Relaxed structures: monolayer BiOCl on In(001)

The learned potential PET-MAD placed the sheet on the contact. DFT then relaxed the sheet and the contact's outer planes.

The sheet on a slab of the contact (Bi18Cl18In52O18), relaxed in r2SCAN+rVV10:
106
Lattice="11.5544 0 0 0 11.5544 0 0 0 29.9861" pbc="T T F"
In 2.222 0.444 6.985
In 6.666 1.333 6.985
In 11.11 2.222 6.985
In 4 3.111 6.985
In 8.444 4 6.985
In 1.333 4.888 6.985
In 5.777 5.777 6.985
In 10.221 6.666 6.985
In 3.111 7.555 6.985
In 7.555 8.444 6.985
In 0.444 9.332 6.985
In 4.888 10.221 6.985
In 9.332 11.11 6.985
In 0 0 9.462
In 4.444 0.889 9.462
In 8.888 1.778 9.462
In 1.778 2.666 9.462
In 6.222 3.555 9.462
In 10.666 4.444 9.462
In 3.555 5.333 9.462
In 7.999 6.222 9.462
In 0.889 7.11 9.462
In 5.333 7.999 9.462
In 9.777 8.888 9.462
In 2.666 9.777 9.462
In 7.11 10.666 9.462
In 2.222 0.444 11.887
In 6.666 1.333 11.887
In 11.11 2.222 11.887
In 4 3.111 11.887
In 8.444 4 11.887
In 1.333 4.888 11.887
In 5.777 5.777 11.887
In 10.221 6.666 11.887
In 3.111 7.555 11.887
In 7.555 8.444 11.887
In 0.444 9.332 11.887
In 4.888 10.221 11.887
In 9.332 11.11 11.887
In 0.003 0.002 14.39
In 4.46 0.896 14.389
In 8.905 1.777 14.389
In 1.781 2.648 14.391
In 6.219 3.561 14.395
In 10.659 4.458 14.39
In 3.547 5.336 14.392
In 7.997 6.218 14.392
In 0.889 7.099 14.391
In 5.337 8.009 14.392
In 9.773 8.902 14.389
In 2.65 9.769 14.39
In 7.1 10.665 14.392
Cl 0.045 3.631 17.701
Cl 3.897 3.628 17.696
Cl 7.75 3.639 17.697
Cl 0.038 7.484 17.703
Cl 3.887 7.482 17.697
Cl 7.741 7.491 17.699
Cl 0.043 11.335 17.709
Cl 3.895 11.332 17.701
Cl 7.747 11.34 17.704
Bi 1.971 1.71 19.105
Bi 5.818 1.71 19.104
Bi 9.67 1.711 19.105
Bi 1.97 5.558 19.104
Bi 5.819 5.558 19.104
Bi 9.669 5.558 19.105
Bi 1.971 9.409 19.105
Bi 5.818 9.409 19.105
Bi 9.669 9.409 19.105
O 0.043 1.708 20.361
O 3.895 1.708 20.362
O 7.745 1.709 20.362
O 1.97 3.633 20.362
O 5.82 3.634 20.361
O 9.671 3.634 20.362
O 0.042 5.559 20.361
O 3.894 5.558 20.362
O 7.744 5.56 20.361
O 1.968 7.483 20.362
O 5.818 7.484 20.361
O 9.67 7.484 20.362
O 0.042 9.41 20.361
O 3.894 9.409 20.363
O 7.744 9.411 20.362
O 1.969 11.336 20.361
O 5.819 11.337 20.361
O 9.67 11.337 20.361
Bi 0.043 3.633 21.631
Bi 3.894 3.634 21.633
Bi 7.745 3.634 21.632
Bi 0.042 7.485 21.631
Bi 3.894 7.484 21.633
Bi 7.745 7.485 21.632
Bi 0.042 11.336 21.629
Bi 3.894 11.336 21.632
Bi 7.745 11.337 21.631
Cl 1.969 1.708 23.015
Cl 5.82 1.708 23.015
Cl 9.671 1.709 23.014
Cl 1.969 5.558 23.015
Cl 5.819 5.559 23.016
Cl 9.67 5.559 23.015
Cl 1.968 9.41 23.014
Cl 5.819 9.41 23.015
Cl 9.67 9.411 23.014

The sheet on a slab of the contact (Bi18Cl18In65O18), relaxed in r2SCAN+rVV10:
119
Lattice="11.5544 0 0 0 11.5544 0 0 0 32.4886" pbc="T T F"
In 0 0 7.156
In 4.444 0.889 7.156
In 8.888 1.778 7.156
In 1.778 2.666 7.156
In 6.222 3.555 7.156
In 10.666 4.444 7.156
In 3.555 5.333 7.156
In 7.999 6.222 7.156
In 0.889 7.11 7.156
In 5.333 7.999 7.156
In 9.777 8.888 7.156
In 2.666 9.777 7.156
In 7.11 10.666 7.156
In 2.222 0.444 9.559
In 6.666 1.333 9.559
In 11.11 2.222 9.559
In 4 3.111 9.559
In 8.444 4 9.559
In 1.333 4.888 9.559
In 5.777 5.777 9.559
In 10.221 6.666 9.559
In 3.111 7.555 9.559
In 7.555 8.444 9.559
In 0.444 9.332 9.559
In 4.888 10.221 9.559
In 9.332 11.11 9.559
In 0 0 11.985
In 4.444 0.889 11.985
In 8.888 1.778 11.985
In 1.778 2.666 11.985
In 6.222 3.555 11.985
In 10.666 4.444 11.985
In 3.555 5.333 11.985
In 7.999 6.222 11.985
In 0.889 7.11 11.985
In 5.333 7.999 11.985
In 9.777 8.888 11.985
In 2.666 9.777 11.985
In 7.11 10.666 11.985
In 2.222 0.444 14.417
In 6.666 1.333 14.417
In 11.11 2.222 14.417
In 4 3.111 14.417
In 8.444 4 14.417
In 1.333 4.888 14.417
In 5.777 5.777 14.417
In 10.221 6.666 14.417
In 3.111 7.555 14.417
In 7.555 8.444 14.417
In 0.444 9.332 14.417
In 4.888 10.221 14.417
In 9.332 11.11 14.417
In 0 0.001 16.818
In 4.456 0.901 16.821
In 8.898 1.778 16.835
In 1.778 2.653 16.834
In 6.217 3.564 16.832
In 10.657 4.457 16.825
In 3.548 5.336 16.829
In 7.997 6.218 16.824
In 0.893 7.099 16.819
In 5.336 8.008 16.828
In 9.773 8.897 16.84
In 2.652 9.771 16.836
In 7.097 10.664 16.818
Cl 0.047 3.632 20.146
Cl 3.899 3.628 20.14
Cl 7.752 3.641 20.142
Cl 0.037 7.484 20.148
Cl 3.887 7.483 20.142
Cl 7.74 7.494 20.145
Cl 3.896 11.333 20.147
Cl 7.748 11.343 20.149
Cl 0.045 11.336 20.153
Bi 1.972 1.711 21.539
Bi 5.82 1.71 21.539
Bi 9.671 1.711 21.539
Bi 1.971 5.56 21.538
Bi 5.82 5.56 21.537
Bi 9.671 5.56 21.538
Bi 1.972 9.41 21.539
Bi 5.82 9.411 21.538
Bi 9.67 9.41 21.539
O 0.044 1.71 22.797
O 3.896 1.709 22.799
O 7.746 1.71 22.798
O 1.971 3.634 22.799
O 5.821 3.635 22.798
O 9.672 3.636 22.799
O 0.043 5.56 22.797
O 3.895 5.559 22.797
O 7.745 5.561 22.797
O 1.969 7.485 22.798
O 5.819 7.485 22.797
O 9.671 7.486 22.798
O 0.043 9.411 22.797
O 3.895 9.411 22.799
O 7.745 9.412 22.798
O 1.97 11.337 22.797
O 5.821 11.338 22.798
O 9.672 11.338 22.797
Bi 0.044 3.635 24.066
Bi 3.896 3.635 24.068
Bi 7.746 3.635 24.067
Bi 0.043 7.486 24.066
Bi 3.895 7.485 24.067
Bi 7.746 7.486 24.067
Bi 0.044 11.338 24.064
Bi 3.895 11.337 24.067
Bi 7.747 11.338 24.066
Cl 9.673 1.71 25.45
Cl 1.969 9.411 25.45
Cl 9.672 9.412 25.449
Cl 1.97 1.709 25.45
Cl 5.821 1.71 25.451
Cl 1.97 5.56 25.451
Cl 5.82 5.561 25.451
Cl 9.672 5.561 25.45
Cl 5.82 9.412 25.45
